Relaxed point defects in Sr2ZnO3 (C2/c)

Each is one defect in a periodic cell, named by the atoms that it adds and removes. Nearby atoms may have rearranged, and its site needn't be the most stable one. Unless it was free, the lattice is the bulk crystal's, which may come from another functional.

One O vacancy (O35Sr24Zn12, charge +2), relaxed in r2SCAN:
71
Lattice="-8.3896 -5.4444 0.0206 -8.3896 5.4444 0.0206 0.7975 0 -11.8824" pbc="T T T"
O -3.585 1.102 -11.57
O -6.3 -4.37 -11.538
O -8.833 1.143 -11.345
Sr -6.183 1.146 -11.15
Sr -8.996 -4.308 -10.982
Sr -11.877 1.189 -10.97
O -8.698 -2.005 -10.285
O -3.175 -1.93 -10.288
O -5.999 3.443 -10.28
Sr -11.893 -2.336 -10.055
Sr -6.205 -2.274 -10.086
Zn -9.143 -0.196 -10.079
Sr -9.074 3.282 -10.082
Zn -3.452 -0.037 -9.973
Zn -14.572 -0.068 -9.936
O -5.211 0.074 -9.077
O -13.34 1.096 -8.88
O -2.25 1.097 -8.9
O -7.795 5.364 -8.897
O -10.375 0.08 -8.712
Zn -1.015 -0.067 -7.85
Zn -12.132 -0.036 -7.811
Sr -9.384 -2.274 -7.698
Sr -3.688 -2.338 -7.73
Zn -6.444 -0.197 -7.71
Sr -6.511 3.285 -7.704
O -6.893 -2.004 -7.501
O -12.407 -1.93 -7.497
O -9.582 3.443 -7.504
Sr -6.594 -4.306 -6.802
Sr -3.718 1.187 -6.816
Sr -9.4 1.146 -6.637
O -6.741 1.145 -6.444
O -9.275 -4.37 -6.248
O -11.993 1.102 -6.213
O -4.067 -1.039 -5.688
O -6.685 4.362 -5.576
O -9.539 -1.108 -5.544
Sr -6.61 -1.185 -4.978
Sr -12.139 -1.112 -4.986
Sr -9.289 4.31 -5
O -6.28 -3.496 -4.358
O -3.542 1.965 -4.411
O -9.084 1.954 -4.29
Sr -9.43 -3.196 -4.099
Zn -3.782 0.053 -4.06
Sr -12.209 2.297 -4.088
Sr -6.593 2.264 -4.109
Zn -9.351 0.035 -3.953
Zn -14.923 0.051 -3.958
O -8.189 -1.212 -2.952
O -2.605 -1.148 -3.025
O -5.421 0.113 -3.022
O -8.189 -5.347 -2.95
O -13.772 -1.146 -2.878
O -10.956 0.117 -2.88
Zn -7.027 0.035 -1.95
Zn -1.456 0.049 -1.943
Sr -6.949 -3.195 -1.804
Zn -12.594 0.055 -1.841
Sr -9.783 2.264 -1.794
Sr -4.172 2.297 -1.813
O -7.291 1.954 -1.615
O -10.1 -3.497 -1.545
O -12.839 1.966 -1.492
Sr -9.768 -1.185 -0.927
Sr -4.239 -1.113 -0.917
Sr -7.088 4.31 -0.902
O -6.842 -1.108 -0.358
O -9.694 4.36 -0.326
O -12.313 -1.038 -0.214

One O vacancy (O35Sr24Zn12, charge +1, atomic moments summing to 0.6 μB), loosely relaxed in r2SCAN:
71
Lattice="-8.3896 -5.4444 0.0206 -8.3896 5.4444 0.0206 0.7975 0 -11.8824" pbc="T T T"
O -3.579 1.104 -11.552
O -6.392 -4.371 -11.545
O -8.919 1.108 -11.346
Sr -6.133 1.143 -11.106
Sr -8.986 -4.296 -10.986
Sr -11.701 1.144 -10.929
O -8.697 -1.995 -10.291
O -3.109 -1.928 -10.299
O -5.957 3.45 -10.279
Sr -6.191 -2.296 -10.088
Sr -9.019 3.269 -10.08
Sr -11.818 -2.289 -10.05
Zn -3.422 -0.033 -9.958
Zn -14.559 -0.06 -9.946
Zn -8.826 -0.109 -9.825
O -5.106 -0.021 -8.954
O -13.344 1.126 -8.91
O -2.242 1.125 -8.875
O -7.793 5.343 -8.894
O -10.48 -0.019 -8.833
Zn -6.758 -0.111 -7.96
Zn -1.026 -0.059 -7.84
Zn -12.163 -0.033 -7.829
Sr -9.392 -2.297 -7.699
Sr -3.763 -2.286 -7.738
Sr -6.565 3.27 -7.705
O -6.887 -1.997 -7.492
O -12.473 -1.929 -7.485
O -9.625 3.451 -7.505
Sr -3.884 1.139 -6.857
Sr -6.6 -4.299 -6.799
Sr -9.451 1.143 -6.679
O -6.661 1.107 -6.44
O -9.19 -4.371 -6.241
O -12.005 1.106 -6.237
O -9.568 -1.098 -5.556
O -4.003 -1.07 -5.644
O -6.712 4.357 -5.577
Sr -6.581 -1.149 -5.077
Sr -12.153 -1.12 -5.012
Sr -9.326 4.309 -5.018
O -6.273 -3.486 -4.359
O -3.527 1.965 -4.417
O -9.087 1.949 -4.309
Sr -9.413 -3.185 -4.104
Zn -3.764 0.059 -4.051
Sr -12.201 2.286 -4.098
Sr -6.602 2.253 -4.132
Zn -9.357 0.031 -3.953
Zn -14.931 0.057 -3.967
O -8.189 -5.345 -2.951
O -8.19 -1.2 -2.952
O -2.603 -1.153 -2.996
O -5.412 0.135 -3.022
O -13.776 -1.154 -2.907
O -10.966 0.135 -2.879
Zn -7.022 0.031 -1.951
Zn -12.614 0.058 -1.851
Zn -1.448 0.057 -1.934
Sr -6.968 -3.185 -1.798
Sr -9.779 2.253 -1.769
Sr -4.179 2.288 -1.804
O -7.293 1.949 -1.595
O -10.108 -3.486 -1.545
O -12.854 1.964 -1.487
Sr -4.226 -1.124 -0.89
Sr -7.051 4.307 -0.886
Sr -9.799 -1.151 -0.824
O -12.378 -1.068 -0.257
O -6.812 -1.098 -0.348
O -9.666 4.357 -0.325

One Sr vacancy (O36Sr23Zn12, charge -2), relaxed in r2SCAN:
71
Lattice="-8.3896 -5.4444 0.0206 -8.3896 5.4444 0.0206 0.7975 0 -11.8824" pbc="T T T"
O -6.399 -4.351 -11.56
O -9.148 1.061 -11.535
O -3.538 1.1 -11.544
Sr -8.959 -4.315 -11
Sr -11.695 1.126 -10.975
Sr -6.117 1.172 -10.96
O -5.832 3.529 -10.36
O -8.638 -1.961 -10.339
O -3.108 -1.944 -10.33
Sr -6.177 -2.285 -10.033
Sr -11.772 -2.246 -9.991
Sr -9.034 3.174 -10.044
Zn -8.918 -0.063 -9.921
Zn -14.558 -0.017 -9.903
Zn -3.317 -0.041 -9.936
O -7.908 5.204 -9.091
O -13.252 1.134 -9.014
O -4.954 -0.035 -8.916
O -7.772 1.235 -8.941
O -2.147 1.197 -8.943
O -10.518 -0.219 -8.834
Zn -6.589 0.056 -7.873
Zn -12.214 -0.013 -7.806
Zn -0.952 -0.033 -7.832
Sr -9.176 -2.384 -7.7
Sr -3.9 -2.342 -7.685
Sr -6.606 3.34 -7.682
O -6.827 -1.838 -7.577
O -9.724 3.486 -7.474
O -12.538 -1.915 -7.431
Sr -9.373 1.124 -6.814
Sr -3.781 1.162 -6.826
O -6.465 1.128 -6.253
O -1.223 1.033 -6.223
O -11.811 1.082 -6.226
O -9.452 -1.138 -5.583
O -4.046 -1.096 -5.599
O -6.872 4.235 -5.503
Sr -6.593 -1.26 -5.16
Sr -12.191 -1.115 -5.032
Sr -9.36 4.285 -5.046
O -9.09 1.933 -4.323
O -3.581 1.984 -4.342
O -6.199 -3.428 -4.171
Zn -15 0.148 -4.167
Sr -9.467 -3.196 -4.104
Sr -12.184 2.265 -4.116
Sr -6.605 2.25 -4.109
Zn -9.34 0.029 -4.004
Zn -3.826 0.055 -4.034
O -8.217 -5.253 -2.996
O -2.617 -1.162 -3.002
O -10.988 0.084 -2.959
O -8.204 -1.175 -2.915
O -13.824 -1.102 -2.942
O -5.383 0.136 -2.886
Zn -1.446 0.045 -1.956
Zn -12.63 0.048 -1.903
Zn -7.039 0.047 -1.889
Sr -6.935 -3.163 -1.806
Sr -9.793 2.25 -1.791
Sr -4.212 2.291 -1.795
O -10.147 -3.499 -1.554
O -12.811 1.955 -1.479
O -7.309 1.96 -1.52
Sr -9.826 -1.159 -0.859
Sr -4.226 -1.121 -0.874
Sr -7.055 4.335 -0.894
O -9.647 4.335 -0.357
O -12.377 -1.092 -0.303
O -6.795 -1.076 -0.293

One Zn vacancy (O36Sr24Zn11, charge -2), relaxed in r2SCAN:
71
Lattice="-8.3896 -5.4444 0.0206 -8.3896 5.4444 0.0206 0.7975 0 -11.8824" pbc="T T T"
O -9.286 1.09 -11.575
O -6.365 -4.343 -11.525
O -3.449 1.102 -11.549
Sr -8.919 -4.284 -10.974
Sr -11.782 1.149 -10.972
Sr -6.119 1.134 -10.846
O -3.076 -1.966 -10.338
O -8.727 -1.905 -10.336
O -5.795 3.517 -10.342
Sr -9.034 3.206 -10.076
Sr -11.736 -2.254 -10.044
Sr -6.258 -2.137 -9.868
Zn -14.537 -0.043 -9.918
Zn -8.93 0.021 -9.92
Zn -3.348 -0.048 -9.939
O -7.851 1.351 -9.025
O -10.562 -0.149 -8.859
O -4.954 -0.148 -8.915
O -13.342 1.142 -8.893
O -2.141 1.162 -8.914
O -7.791 5.238 -8.908
Sr -3.766 -2.312 -7.752
Zn -12.183 -0.07 -7.814
Zn -1.028 -0.062 -7.837
Sr -9.355 -2.323 -7.722
Sr -6.593 3.083 -7.74
O -6.978 -2.224 -7.505
O -12.501 -1.972 -7.465
O -9.717 3.479 -7.434
Sr -9.173 1.107 -6.869
Sr -4.097 1.063 -6.907
Sr -6.589 -4.418 -6.821
O -9.166 -4.406 -6.223
O -12.088 1.054 -6.216
O -6.516 1.192 -6.14
O -9.493 -1.089 -5.597
O -4.043 -1.106 -5.614
O -6.796 4.308 -5.546
Sr -6.633 -1.13 -5.402
Sr -12.133 -1.184 -5.033
Sr -9.363 4.288 -5.029
O -6.325 -3.485 -4.361
O -3.435 1.938 -4.382
O -9.122 1.963 -4.328
Sr -9.336 -3.178 -4.14
Sr -12.255 2.278 -4.126
Sr -6.648 2.273 -4.058
Zn -14.951 0.052 -3.978
Zn -9.341 0.055 -4.001
Zn -3.83 0.052 -4.043
O -2.618 -1.149 -2.985
O -11.004 0.103 -2.977
O -8.186 -5.322 -2.932
O -13.779 -1.165 -2.929
O -8.176 -1.128 -2.931
O -5.324 0.245 -2.819
Zn -12.614 0.059 -1.897
Zn -7.012 0.078 -1.869
Zn -1.447 0.06 -1.937
Sr -6.996 -3.135 -1.766
Sr -9.81 2.282 -1.793
Sr -4.121 2.284 -1.81
O -10.038 -3.469 -1.542
O -12.907 1.964 -1.545
O -7.366 1.963 -1.475
Sr -9.811 -1.103 -0.852
Sr -4.248 -1.117 -0.863
Sr -7.025 4.301 -0.857
O -12.409 -1.083 -0.314
O -6.824 -1.067 -0.279
O -9.618 4.375 -0.333

One Zn vacancy (O36Sr24Zn11, charge -1, atomic moments summing to 0.9 μB), loosely relaxed in r2SCAN:
71
Lattice="-8.3896 -5.4444 0.0206 -8.3896 5.4444 0.0206 0.7975 0 -11.8824" pbc="T T T"
O -6.367 -4.343 -11.517
O -9.247 1.092 -11.532
O -3.463 1.103 -11.532
Sr -8.922 -4.283 -10.993
Sr -11.792 1.161 -10.982
Sr -6.123 1.145 -10.91
O -8.743 -1.915 -10.321
O -3.082 -1.941 -10.322
O -5.816 3.511 -10.331
Sr -9.017 3.209 -10.081
Sr -11.743 -2.243 -10.046
Sr -6.251 -2.162 -9.903
Zn -14.539 -0.047 -9.919
Zn -8.933 -0.014 -9.916
Zn -3.346 -0.046 -9.946
O -7.832 1.288 -9.025
O -4.954 -0.152 -8.927
O -13.332 1.126 -8.897
O -2.173 1.134 -8.893
O -7.798 5.259 -8.914
O -10.546 -0.129 -8.844
Zn -12.173 -0.067 -7.807
Zn -1.019 -0.07 -7.829
Sr -9.365 -2.322 -7.7
Sr -3.768 -2.314 -7.732
Sr -6.598 3.117 -7.736
O -6.956 -2.217 -7.519
O -12.496 -1.967 -7.478
O -9.7 3.471 -7.452
Sr -4.085 1.075 -6.878
Sr -6.58 -4.418 -6.808
Sr -9.176 1.105 -6.83
O -9.157 -4.4 -6.231
O -12.094 1.061 -6.219
O -6.545 1.205 -6.185
O -9.487 -1.091 -5.59
O -4.044 -1.102 -5.617
O -6.778 4.313 -5.548
Sr -6.634 -1.115 -5.386
Sr -12.135 -1.174 -5.033
Sr -9.359 4.29 -5.027
O -6.323 -3.482 -4.363
O -3.444 1.943 -4.396
O -9.118 1.963 -4.323
Sr -9.338 -3.181 -4.134
Sr -12.249 2.279 -4.122
Sr -6.638 2.264 -4.068
Zn -14.948 0.056 -3.975
Zn -9.34 0.055 -3.994
Zn -3.823 0.055 -4.044
O -2.618 -1.147 -2.989
O -10.996 0.098 -2.96
O -8.185 -5.334 -2.93
O -13.78 -1.164 -2.927
O -8.174 -1.134 -2.936
O -5.323 0.243 -2.826
Zn -12.619 0.059 -1.898
Zn -7.013 0.075 -1.885
Zn -1.45 0.06 -1.939
Sr -7.001 -3.139 -1.768
Sr -9.817 2.28 -1.795
Sr -4.135 2.287 -1.808
O -10.054 -3.471 -1.543
O -12.902 1.964 -1.539
O -7.37 1.962 -1.484
Sr -9.807 -1.113 -0.861
Sr -4.247 -1.116 -0.88
Sr -7.033 4.301 -0.859
O -12.407 -1.07 -0.305
O -6.828 -1.064 -0.285
O -9.637 4.376 -0.328

One interstitial O atom (O37Sr24Zn12, charge -2), loosely relaxed in r2SCAN:
73
Lattice="-8.3896 -5.4444 0.0206 -8.3896 5.4444 0.0206 0.7975 0 -11.8824" pbc="T T T"
O -6.397 -4.318 -11.63
O -9.12 1.075 -11.573
O -3.495 1.056 -11.55
Sr -9.159 -4.346 -10.976
Sr -6.195 1.184 -10.979
Sr -11.719 1.183 -10.947
O -6.062 3.609 -10.502
O -2.852 -1.935 -10.396
O -8.884 -1.98 -10.33
Sr -8.881 3.189 -10.088
Sr -6.428 -2.387 -10.037
Sr -11.95 -2.311 -9.989
Zn -8.988 -0.07 -9.955
Zn -14.586 0.01 -10.013
Zn -3.619 0.026 -9.811
O -7.793 -5.405 -8.942
O -4.973 -0.987 -8.868
O -10.579 0.083 -8.859
O -13.384 1.125 -8.895
O -7.79 1.092 -8.947
O -2.185 1.093 -8.876
O -4.987 1.566 -8.933
Zn -6.389 0 -8.001
Zn -0.996 -0.071 -7.866
Sr -3.518 -2.416 -7.786
Zn -12.184 0.004 -7.78
Sr -6.417 3.132 -7.833
Sr -9.51 -2.26 -7.711
O -9.473 3.46 -7.467
O -7.152 -1.921 -7.432
O -12.292 -1.847 -7.323
Sr -6.655 -4.259 -6.862
Sr -3.813 1.158 -6.867
Sr -9.203 1.095 -6.825
O -6.475 1.058 -6.279
O -9.232 -4.372 -6.233
O -12.001 1.109 -6.173
O -3.905 -1.102 -5.639
O -6.716 4.367 -5.621
O -9.57 -1.08 -5.536
Sr -6.582 -1.144 -5.139
Sr -9.309 4.295 -5.058
Sr -12.115 -1.097 -4.992
O -6.285 -3.464 -4.39
O -9.015 1.959 -4.353
O -3.527 1.969 -4.355
Sr -6.544 2.273 -4.167
Sr -9.424 -3.168 -4.12
Zn -3.761 0.047 -4.05
Sr -12.22 2.314 -4.105
Zn -14.942 0.077 -4.031
Zn -9.343 0.071 -3.98
O -8.2 -5.261 -3.011
O -2.58 -1.16 -2.996
O -13.776 -1.117 -2.953
O -5.389 0.107 -2.982
O -8.194 -1.161 -2.942
O -10.965 0.191 -2.911
Zn -1.433 0.075 -1.953
Zn -12.611 0.077 -1.876
Zn -7.007 0.057 -1.905
Sr -6.952 -3.123 -1.821
Sr -9.742 2.281 -1.807
Sr -4.23 2.269 -1.782
O -10.147 -3.481 -1.574
O -7.248 1.979 -1.6
O -12.89 1.978 -1.534
Sr -9.856 -1.148 -0.863
Sr -7.054 4.357 -0.941
Sr -4.191 -1.143 -0.797
O -9.6 4.364 -0.379
O -12.438 -1.078 -0.309
O -6.864 -1.085 -0.304

One interstitial O atom (O37Sr24Zn12, charge -1, atomic moments summing to 0.9 μB), relaxed in r2SCAN:
73
Lattice="-8.3896 -5.4444 0.0206 -8.3896 5.4444 0.0206 0.7975 0 -11.8824" pbc="T T T"
O -6.405 -4.321 -11.585
O -9.134 1.087 -11.56
O -3.493 1.061 -11.576
Sr -9.036 -4.321 -10.994
Sr -11.723 1.158 -10.966
Sr -6.18 1.17 -10.988
O -5.97 3.591 -10.452
O -2.96 -1.945 -10.368
O -8.77 -1.973 -10.334
Sr -6.314 -2.32 -10.066
Sr -8.932 3.183 -10.075
Sr -11.863 -2.293 -10.034
Zn -8.978 -0.068 -9.966
Zn -14.565 0.002 -9.97
Zn -3.431 -0.035 -9.932
O -4.987 -0.617 -8.895
O -10.603 -0.07 -8.912
O -7.82 1.112 -8.914
O -2.161 1.111 -8.914
O -13.381 1.178 -8.89
O -4.987 1.588 -8.926
O -7.768 5.358 -8.895
Zn -1.006 -0.07 -7.864
Zn -6.567 -0.045 -7.892
Sr -3.662 -2.329 -7.759
Zn -12.195 0 -7.812
Sr -6.501 3.148 -7.779
Sr -9.449 -2.263 -7.725
O -7.032 -1.949 -7.459
O -9.604 3.469 -7.47
O -12.39 -1.858 -7.356
Sr -6.653 -4.289 -6.842
Sr -9.335 1.122 -6.806
Sr -3.815 1.16 -6.849
O -6.48 1.058 -6.256
O -9.229 -4.362 -6.247
O -11.963 1.119 -6.215
O -9.558 -1.086 -5.563
O -3.949 -1.092 -5.627
O -6.753 4.357 -5.611
Sr -6.568 -1.149 -5.079
Sr -12.122 -1.107 -5.011
Sr -9.327 4.299 -5.048
O -6.271 -3.486 -4.39
O -9.052 1.958 -4.357
O -3.507 1.967 -4.372
Sr -9.415 -3.17 -4.12
Sr -12.198 2.297 -4.109
Sr -6.578 2.273 -4.145
Zn -14.941 0.059 -4.017
Zn -9.341 0.059 -3.99
Zn -3.762 0.054 -4.044
O -8.194 -5.28 -2.994
O -8.184 -1.164 -2.95
O -2.587 -1.158 -2.99
O -13.776 -1.141 -2.955
O -5.387 0.114 -2.976
O -10.968 0.168 -2.929
Zn -12.613 0.062 -1.896
Zn -7.01 0.059 -1.91
Zn -1.429 0.063 -1.944
Sr -6.969 -3.147 -1.812
Sr -9.75 2.28 -1.804
Sr -4.196 2.273 -1.805
O -10.111 -3.483 -1.565
O -7.268 1.972 -1.577
O -12.896 1.96 -1.535
Sr -9.838 -1.142 -0.875
Sr -4.21 -1.145 -0.865
Sr -7.04 4.342 -0.913
O -9.605 4.36 -0.353
O -12.412 -1.083 -0.319
O -6.831 -1.082 -0.318

One interstitial Sr atom (O36Sr25Zn12, charge +2), relaxed in r2SCAN:
73
Lattice="-8.3896 -5.4444 0.0206 -8.3896 5.4444 0.0206 0.7975 0 -11.8824" pbc="T T T"
O -3.383 1.106 -11.617
O -6.475 -4.343 -11.511
O -8.884 1.148 -11.526
Sr -6.216 1.224 -11.182
Sr -8.996 -4.294 -11.102
Sr -11.989 1.124 -11.008
O -5.521 3.625 -10.598
O -8.736 -1.9 -10.252
O -3.39 -1.928 -10.281
Sr -11.429 -2.215 -10.239
Sr -6.24 -2.238 -10.122
Zn -14.72 -0.099 -9.952
Zn -3.401 0.01 -9.973
Sr -9.249 3.118 -10.016
Zn -8.941 0.031 -9.925
O -10.7 0.165 -9.086
O -5.015 0.46 -8.963
O -2.003 1.058 -9.003
O -13.548 1.116 -8.905
O -7.886 1.271 -8.703
O -7.612 4.682 -8.636
Sr -5.708 2.828 -8.422
Zn -12.315 -0.067 -7.979
Zn -0.952 -0.126 -7.889
Zn -6.596 0.009 -7.844
Sr -9.3 -2.331 -7.723
Sr -4.008 -2.254 -7.726
O -12.002 -1.952 -7.567
O -6.736 -1.9 -7.548
O -10.01 3.511 -7.413
Sr -9.885 0.973 -6.915
Sr -6.57 -4.378 -6.788
Sr -3.61 1.088 -6.753
Sr -7.804 2.937 -6.668
O -9.18 -4.431 -6.275
O -12.234 1.062 -6.309
O -6.166 1.15 -6.263
O -14.73 -1.082 -5.575
O -9.475 -1.062 -5.648
O -3.954 -1.084 -5.536
Sr -12.165 -1.14 -5.056
Sr -6.597 -1.075 -5.078
Sr -1.353 -1.055 -4.902
O -8.923 2.042 -4.646
O -6.448 -3.468 -4.354
O -3.415 1.954 -4.353
Sr -9.314 -3.145 -4.145
Zn -9.332 0.165 -4.096
Sr -12.396 2.274 -4.073
Zn -14.96 0.038 -3.972
Zn -3.856 0.091 -3.967
Sr -6.426 2.277 -3.971
O 0.119 -0.019 -3.071
O -10.983 0.37 -3.104
O -8.23 -1.09 -3.031
O -2.71 -1.155 -2.884
O -13.749 -1.122 -2.887
O -5.434 0.172 -2.93
Zn -7.088 0.079 -1.973
Zn -1.456 0.045 -1.918
Zn -12.524 0.1 -1.929
Sr -7.07 -3.156 -1.803
Sr -9.79 2.317 -1.776
Sr -4.017 2.338 -1.804
O -9.942 -3.461 -1.58
O -7.335 1.996 -1.636
O -13.001 1.955 -1.521
Sr -7.056 4.344 -0.966
Sr -9.699 -1.06 -0.87
Sr -4.324 -1.119 -0.883
O -12.121 -1.017 -0.401
O -6.926 -1.041 -0.36
O -9.663 4.362 -0.276

One interstitial Zn atom (O36Sr24Zn13, charge +2), relaxed in r2SCAN:
73
Lattice="-8.3896 -5.4444 0.0206 -8.3896 5.4444 0.0206 0.7975 0 -11.8824" pbc="T T T"
Zn -10.424 -2.708 -11.718
O -6.247 -4.382 -11.477
O -9.131 1.067 -11.534
O -3.304 1.223 -11.53
Sr -6.317 1.153 -10.974
Sr -11.763 1.09 -10.947
Sr -8.674 -4.528 -10.763
O -8.886 -2.072 -10.556
O -3.18 -1.926 -10.29
O -6.066 3.472 -10.269
Sr -6.097 -2.257 -10.08
Zn -9.09 -0.153 -9.991
Sr -9.051 3.101 -10.024
Zn -3.323 -0.014 -9.925
Zn -14.466 -0.079 -9.826
Sr -12.151 -2.371 -9.656
O -5.013 0.207 -8.983
O -10.664 -0.356 -8.894
O -7.919 1.04 -8.917
O -13.331 1.177 -8.859
O -2.181 1.154 -8.824
O -7.719 5.345 -8.77
Zn -6.624 -0.039 -7.888
Zn -1.018 -0.062 -7.785
Zn -12.213 -0.034 -7.767
Sr -9.313 -2.312 -7.709
Sr -3.75 -2.274 -7.701
O -6.816 -1.96 -7.589
Sr -6.751 3.166 -7.649
O -9.648 3.465 -7.483
O -12.687 -1.902 -7.329
Sr -6.593 -4.317 -6.765
Sr -9.438 1.094 -6.798
Sr -3.884 1.162 -6.755
O -6.5 1.056 -6.259
O -9.18 -4.344 -6.203
O -11.973 1.11 -6.221
O -9.566 -1.115 -5.597
O -3.906 -1.084 -5.597
O -6.869 4.355 -5.509
Sr -6.496 -1.163 -5.058
Sr -12.153 -1.123 -4.983
Sr -9.386 4.327 -5.008
O -6.21 -3.498 -4.351
O -9.136 1.962 -4.363
O -3.5 1.95 -4.363
Sr -6.714 2.273 -4.182
Sr -9.405 -3.153 -4.097
Sr -12.142 2.263 -4.082
Zn -9.327 0.047 -4.04
Zn -3.704 0.03 -4.007
Zn -14.984 0.071 -3.94
O -8.084 -1.148 -3.031
O -5.327 0.057 -2.96
O -13.783 -1.122 -2.896
O -2.543 -1.118 -2.912
O -10.913 0.09 -2.901
O -8.175 -5.162 -2.818
Sr -4.411 2.218 -2.033
Zn -12.537 0.003 -1.851
Zn -6.931 0.058 -1.937
Sr -6.84 -3.177 -1.805
Zn -1.436 0.132 -1.832
Sr -9.778 2.307 -1.796
O -7.252 1.953 -1.576
O -12.782 1.92 -1.465
O -10.232 -3.386 -1.429
Sr -9.519 -0.977 -1.038
Sr -7.031 4.314 -0.851
Sr -4.148 -1.133 -0.848
O -6.839 -1.051 -0.32
O -9.639 4.357 -0.267
O -12.42 -1.214 -0.228

O in place of one Sr atom (O37Sr23Zn12, charge -2), loosely relaxed in r2SCAN:
72
Lattice="-8.3896 -5.4444 0.0206 -8.3896 5.4444 0.0206 0.7975 0 -11.8824" pbc="T T T"
O -3.537 1.089 -11.586
O -8.991 1.1 -11.518
O -6.751 -4.371 -11.374
Sr -9.167 -4.283 -11.064
Sr -11.603 1.123 -11.021
Sr -6.245 1.284 -11.037
O -5.811 3.557 -10.36
O -8.675 -1.985 -10.294
O -3.151 -1.945 -10.345
Sr -6.172 -2.258 -10.224
Sr -11.771 -2.26 -10.081
Sr -9.038 3.217 -10.058
Zn -8.904 -0.077 -9.964
Zn -3.436 -0.044 -10.008
Zn -14.556 -0.084 -9.837
O -10.557 -0.129 -8.909
O -4.995 -0.052 -8.87
O -2.21 1.148 -8.937
O -13.37 1.154 -8.927
O -7.808 1.196 -8.873
O -7.8 5.199 -8.846
Zn -12.201 -0.058 -7.858
Zn -1.057 -0.048 -7.867
Sr -3.892 -2.25 -7.759
Zn -6.642 -0.046 -7.848
Sr -9.342 -2.274 -7.741
Sr -6.57 3.155 -7.712
O -12.487 -1.961 -7.513
O -6.853 -1.959 -7.536
O -9.808 3.499 -7.524
Sr -6.641 -4.322 -6.832
Sr -3.804 1.147 -6.819
Sr -9.456 1.158 -6.836
O -9.217 -4.336 -6.275
O -12 1.083 -6.285
O -6.438 1.109 -6.246
O -9.462 -1.066 -5.664
O -3.959 -1.079 -5.608
O -6.746 4.368 -5.609
Sr -9.492 4.331 -5.061
Sr -12.157 -1.173 -5.03
Sr -6.572 -1.112 -5.018
O -6.3 -3.487 -4.54
O -9.207 1.993 -4.397
O -3.415 1.952 -4.416
Zn -9.381 0.082 -4.06
Sr -12.234 2.242 -4.115
Sr -6.718 2.361 -4.098
Sr -9.203 -3.16 -3.966
Zn -15.003 0.138 -3.955
Zn -3.795 0.089 -4.013
O -10.985 -0.21 -3.054
O -8.339 5.336 -3.099
O -2.721 -1.164 -2.955
O -8.161 -1.017 -3.027
O -5.438 0.235 -2.994
O -13.805 -1.072 -2.94
Zn -12.521 0.04 -1.89
Zn -1.52 0.026 -1.943
Zn -7.066 0.151 -1.925
Sr -9.809 2.343 -1.767
Sr -4.196 2.315 -1.831
O -10.182 -3.53 -1.572
O -12.313 1.923 -1.56
O -7.272 2.096 -1.582
Sr -4.573 -1.298 -0.97
Sr -7.066 4.546 -0.965
Sr -9.625 -1.224 -0.914
O -12.284 -1.112 -0.308
O -6.97 -0.842 -0.254
O -9.601 4.38 -0.302
O -6.264 -4.015 -0.188

O in place of one Sr atom (O37Sr23Zn12, charge -4), relaxed in r2SCAN:
72
Lattice="-8.3896 -5.4444 0.0206 -8.3896 5.4444 0.0206 0.7975 0 -11.8824" pbc="T T T"
O -8.586 1.022 -11.554
O -3.545 1.055 -11.599
O -6.543 -4.279 -11.455
Sr -9.081 -4.334 -11.001
Sr -12.137 1.143 -11.012
Sr -6.18 1.232 -11.028
O -3.428 -1.993 -10.253
O -5.74 3.559 -10.337
O -8.868 -1.941 -10.242
Sr -9.316 3.051 -10.167
Sr -11.715 -2.245 -10.11
Sr -6.355 -2.215 -10.1
Zn -14.745 -0.076 -9.953
Zn -3.509 -0.067 -9.995
Zn -8.993 -0.007 -9.947
O -10.752 0.14 -9.101
O -2.309 1.147 -8.988
O -7.985 5.006 -9.018
O -5.142 0.001 -8.942
O -13.619 1.085 -8.776
O -7.92 1.26 -8.825
Zn -1.173 -0.106 -7.951
Zn -6.759 -0.031 -7.855
Zn -12.258 -0.03 -7.83
Sr -6.535 3.18 -7.798
Sr -4.017 -2.327 -7.712
Sr -9.484 -2.269 -7.638
O -6.989 -1.947 -7.57
O -12.359 -1.958 -7.51
O -10.009 3.52 -7.532
Sr -6.832 -4.342 -6.776
Sr -3.896 1.09 -6.833
Sr -9.5 1.316 -6.804
O -9.326 -4.363 -6.428
O -6.472 1.114 -6.312
O -12.022 1.073 -6.231
O -9.443 -0.861 -5.728
O -6.859 4.374 -5.668
O -4.175 -1.137 -5.648
Sr -6.808 -1.166 -5.054
Sr -11.942 -1.243 -4.97
Sr -9.35 4.501 -4.991
O -6.387 -3.469 -4.606
O -3.848 1.865 -4.484
O -9.088 2.093 -4.416
Sr -6.581 2.345 -4.205
Zn -3.897 0 -4.08
Zn -9.366 0.186 -4.07
Sr -12.369 2.266 -4.053
Zn -14.811 0.126 -3.82
O -13.646 -1.346 -3.127
O -11.024 0.166 -3.102
O -2.646 -1.107 -3.044
O -8.275 -0.904 -2.919
O -5.434 -0.175 -2.933
O -8.195 5.214 -2.907
O -14.093 1.128 -2.063
Sr -7.633 -3.136 -2.044
Zn -1.484 0.088 -1.982
Zn -7.005 0.118 -1.864
Sr -4.189 2.236 -1.9
Zn -12.454 0.24 -1.839
Sr -9.615 2.422 -1.818
O -7.033 2.049 -1.572
O -10.107 -3.478 -1.455
Sr -15.158 -0.96 -0.99
O -11.785 2.013 -0.978
Sr -4.283 -1.257 -0.924
Sr -9.894 -1.022 -0.917
O -12.402 -1.093 -0.36
O -6.93 -1.1 -0.321
O -9.787 4.418 -0.292
